Relaxed structures: P2/c InTaO4(110) on F-43m InP(110)

2 cells of InTaO4(110) on 3 of InP(110), with [1-10] along [1-1-2]; the film is strained by −1.1% and −4.5% in the plane and +3.2% along its normal. The learned potential PET-MAD placed the film on the substrate, for up to three pairs of terminations. DFT then relaxed up to 6 Å on each side of the interface, with the rest of the substrate held and the rest of the film rigid, and the same atoms of each slab alone.

The interface (53 In, 80 O, 33 P and 20 Ta atoms), relaxed in r2SCAN+rVV10:
186
Lattice="4.162 5.886 0 -8.3241 5.886 0 0 0 56" pbc="T T F"
P -2.083 4.235 7.063
P 2.079 4.235 7.063
P -2.083 10.121 7.063
In -4.165 5.468 7.724
In -0.003 5.468 7.724
In -4.165 11.354 7.724
In -2.078 2.93 9.283
In -6.24 8.816 9.283
In -2.078 8.816 9.283
P 0.002 1.466 9.383
P -4.16 7.352 9.383
P 0.002 7.352 9.383
P -2.08 4.383 11.417
P 2.082 4.383 11.417
P -2.08 10.269 11.417
In -4.16 5.865 11.477
In 0.002 5.865 11.477
In -4.16 11.752 11.477
P 0 1.472 13.523
In -2.081 2.943 13.523
In 2.081 2.943 13.523
P -4.162 7.357 13.523
P 0 7.357 13.523
In -2.081 8.829 13.523
In 0 0 15.604
P -6.243 4.414 15.604
P -2.081 4.415 15.604
P 2.081 4.415 15.604
In -4.162 5.886 15.604
In 0 5.886 15.604
P 0 1.472 17.685
In -2.081 2.943 17.685
In 2.081 2.943 17.685
P -4.162 7.357 17.685
P 0 7.357 17.685
In -2.081 8.829 17.685
In 0 0 19.766
P -6.243 4.414 19.766
P -2.081 4.415 19.766
P 2.081 4.415 19.766
In -4.162 5.886 19.766
In 0 5.886 19.766
P 0 1.472 21.847
In -2.081 2.943 21.847
In 2.081 2.943 21.847
P -4.162 7.357 21.847
P 0 7.357 21.847
In -2.081 8.829 21.847
P -2.104 4.387 23.934
In -8.298 5.907 23.923
In -4.187 5.858 23.904
In -0.012 5.853 23.917
P -2.094 10.263 23.933
P 2.107 4.43 23.958
P 0.042 1.628 25.941
In -2.186 2.87 25.988
P -4.164 7.297 25.993
P -0.035 7.258 26.037
In -2.09 8.789 26.026
In -6.121 8.859 26.066
In -8.143 5.791 27.718
In -0.042 5.536 27.93
P -2.23 4.349 28.022
In -4.485 5.74 27.979
P 2.25 4.454 28.19
P -2.194 9.977 28.208
O -5.4 7.139 29.456
O 0.111 0.488 29.902
O -0.743 5.903 29.944
O -3.916 3.721 30.363
In -4.845 10.261 30.499
Ta -2.385 4.781 30.586
Ta -6.718 7.21 30.699
In -0.215 7.685 30.726
O 1.348 3.151 31.014
O -3.198 6.332 31.065
O 1.73 7.136 31.196
O -2.842 10.082 31.27
O -1.681 4.012 32.133
O -6.017 6.657 32.35
O 2.934 4.911 32.462
O -1.266 7.909 32.489
In 0.276 3.719 32.828
Ta 2.223 6.668 32.89
Ta -2.034 9.663 32.881
O -0.228 1.64 32.997
In -3.992 6.627 32.979
O -4.464 4.552 33.142
O 0.382 5.748 33.208
O -3.81 8.65 33.288
O 1.137 7.891 34.039
O 1.818 3.089 34.143
O -3.053 10.801 34.145
O -2.313 6.028 34.151
In -2.805 4.007 34.382
In -7.012 6.943 34.398
Ta -0.695 6.977 34.385
Ta -4.873 9.894 34.403
O 2.724 5.763 34.837
O -1.474 8.677 34.845
O -0.781 3.715 35
O -4.971 6.694 35.027
O -0.181 6.418 36.1
O -4.343 9.361 36.1
O 0.489 1.508 36.281
O -3.673 4.451 36.281
Ta -0.282 3.226 36.739
Ta -4.444 6.169 36.739
In 1.847 6.174 36.736
In -2.315 9.117 36.736
O -2.098 2.309 37.042
O 1.356 4.132 36.993
O -6.26 5.252 37.042
O -2.806 7.075 36.993
O -1.367 4.45 37.905
O -5.529 7.393 37.905
O 3.501 5.573 37.953
O -0.66 8.516 37.953
Ta -3.184 3.534 38.207
Ta -7.346 6.477 38.207
In -1.15 6.472 38.207
In -5.312 9.415 38.207
O 0.211 2.309 38.664
O -3.951 5.252 38.664
O 0.877 6.228 38.846
O -3.285 9.171 38.846
O -2.683 2.993 39.927
O -6.845 5.936 39.927
O 2.149 3.969 40.108
O -2.013 6.912 40.108
In -0.655 2.749 40.562
In -4.817 5.692 40.562
Ta 1.378 5.686 40.566
Ta -2.784 8.629 40.566
O 3.016 6.593 40.82
O -1.146 9.536 40.82
O -0.438 4.77 40.869
O -4.6 7.713 40.869
O 0.293 6.911 41.731
O -3.869 9.854 41.731
O 1 2.147 41.78
O -3.163 5.09 41.78
In -3.652 3.046 42.034
In -7.814 5.989 42.034
Ta -1.524 5.995 42.033
Ta -5.686 8.938 42.033
O 1.871 4.77 42.491
O -2.291 7.713 42.491
O -1.625 2.802 42.673
O -5.787 5.745 42.673
O -0.973 5.45 43.739
O -5.135 8.393 43.739
O -0.347 0.565 43.924
O -4.51 3.508 43.924
Ta -1.111 2.275 44.388
Ta -5.273 5.218 44.388
In 1.052 5.21 44.39
In -3.11 8.153 44.39
O 0.546 3.148 44.626
O -3.616 6.091 44.626
O 1.235 7.226 44.73
O -2.927 10.169 44.73
O -2.199 3.515 45.516
O -6.361 6.458 45.516
O 2.709 4.621 45.571
O -1.453 7.564 45.571
In -1.885 5.516 45.783
In -6.047 8.459 45.783
Ta 0.157 8.512 45.864
Ta -4.005 11.455 45.864
O -0.683 1.375 46.366
O -4.845 4.318 46.366
O 0.094 5.091 46.49
O -4.068 8.034 46.49
O 0.591 8.08 47.586
O -3.571 11.023 47.586
O 1.785 3.036 47.738
O -2.377 5.979 47.738
Ta 0.633 4.378 48.127
Ta -3.529 7.321 48.127
In -1.696 1.633 48.216
In -5.858 4.576 48.216
O -0.767 3.351 48.885
O 1.645 5.752 48.934
O -4.929 6.294 48.885
O -2.516 8.694 48.934

The strained slab of P2/c InTaO4(110) alone (20 In, 80 O and 20 Ta atoms), relaxed in r2SCAN+rVV10:
120
Lattice="4.162 5.886 0 -8.3241 5.886 0 0 0 33.6" pbc="T T F"
O -3.457 3.437 7.235
O -7.618 6.38 7.235
O -1.039 5.836 7.296
O -5.201 8.779 7.296
In -0.124 7.563 7.953
In -4.286 10.507 7.952
Ta -2.439 4.804 8.05
Ta -6.601 7.747 8.05
O 0.568 3.2 8.437
O -3.595 6.144 8.437
O 1.75 6.997 8.589
O -2.412 9.941 8.589
O -1.909 4.098 9.69
O -6.072 7.041 9.69
O 3.026 4.873 9.819
O -1.136 7.816 9.819
Ta 2.187 6.571 10.315
Ta -1.975 9.514 10.315
In 0.075 3.673 10.393
In -4.087 6.616 10.393
O -0.36 1.627 10.602
O -4.522 4.57 10.602
O 0.381 5.677 10.663
O -3.781 8.62 10.663
O 1.117 7.85 11.459
O -3.045 10.793 11.459
O 1.799 3.105 11.566
O -2.363 6.049 11.566
In -2.865 3.986 11.793
In -7.027 6.928 11.793
Ta -0.701 6.916 11.796
Ta -4.863 9.859 11.796
O 2.7 5.687 12.254
O -1.462 8.63 12.254
O -0.837 3.742 12.446
O -4.999 6.685 12.446
O -0.188 6.392 13.514
O -4.35 9.335 13.514
O 0.482 1.481 13.695
O -3.68 4.424 13.695
In 1.84 6.148 14.15
In -2.322 9.091 14.15
Ta -0.289 3.199 14.153
Ta -4.451 6.142 14.153
O 1.349 4.106 14.407
O -2.813 7.049 14.407
O -2.105 2.282 14.457
O -6.267 5.225 14.457
O -1.375 4.423 15.319
O -5.537 7.367 15.319
O 3.494 5.546 15.367
O -0.668 8.489 15.367
Ta -3.191 3.507 15.621
In -1.157 6.445 15.621
Ta -7.353 6.45 15.621
In -5.319 9.388 15.621
O 0.203 2.282 16.079
O -3.959 5.225 16.079
O 0.87 6.201 16.26
O -3.292 9.144 16.26
O -2.69 2.966 17.341
O -6.852 5.909 17.341
O 2.142 3.942 17.522
O -2.02 6.885 17.522
In -0.662 2.722 17.977
In -4.824 5.665 17.977
Ta 1.371 5.66 17.98
Ta -2.791 8.603 17.98
O 3.009 6.566 18.234
O -1.153 9.509 18.234
O -0.445 4.743 18.284
O -4.607 7.686 18.284
O 0.285 6.884 19.146
O -3.877 9.827 19.146
O 0.992 2.121 19.194
O -3.17 5.064 19.194
In -3.659 3.019 19.448
In -7.821 5.963 19.448
Ta -1.531 5.968 19.448
Ta -5.693 8.911 19.448
O 1.863 4.743 19.906
O -2.299 7.686 19.906
O -1.632 2.775 20.087
O -5.794 5.718 20.087
O -0.981 5.423 21.153
O -5.143 8.366 21.153
O -0.355 0.539 21.339
O -4.517 3.482 21.339
Ta -1.119 2.248 21.802
Ta -5.281 5.191 21.802
In 1.045 5.183 21.804
In -3.117 8.126 21.804
O 0.538 3.121 22.04
O -3.624 6.064 22.04
O 1.228 7.199 22.144
O -2.934 10.143 22.144
O -2.206 3.488 22.931
O -6.368 6.431 22.931
O 2.702 4.594 22.985
O -1.46 7.537 22.985
In -1.892 5.489 23.197
In -6.054 8.432 23.197
Ta 0.15 8.485 23.278
Ta -4.012 11.428 23.278
O -0.69 1.348 23.78
O -4.852 4.291 23.78
O 0.087 5.064 23.905
O -4.075 8.007 23.905
O 0.583 8.053 25
O -3.579 10.996 25
O 1.778 3.01 25.152
O -2.384 5.952 25.152
Ta 0.625 4.351 25.541
Ta -3.537 7.294 25.541
In -1.703 1.606 25.631
In -5.865 4.549 25.631
O -0.774 3.324 26.299
O 1.638 5.725 26.348
O -4.936 6.267 26.299
O -2.524 8.668 26.348
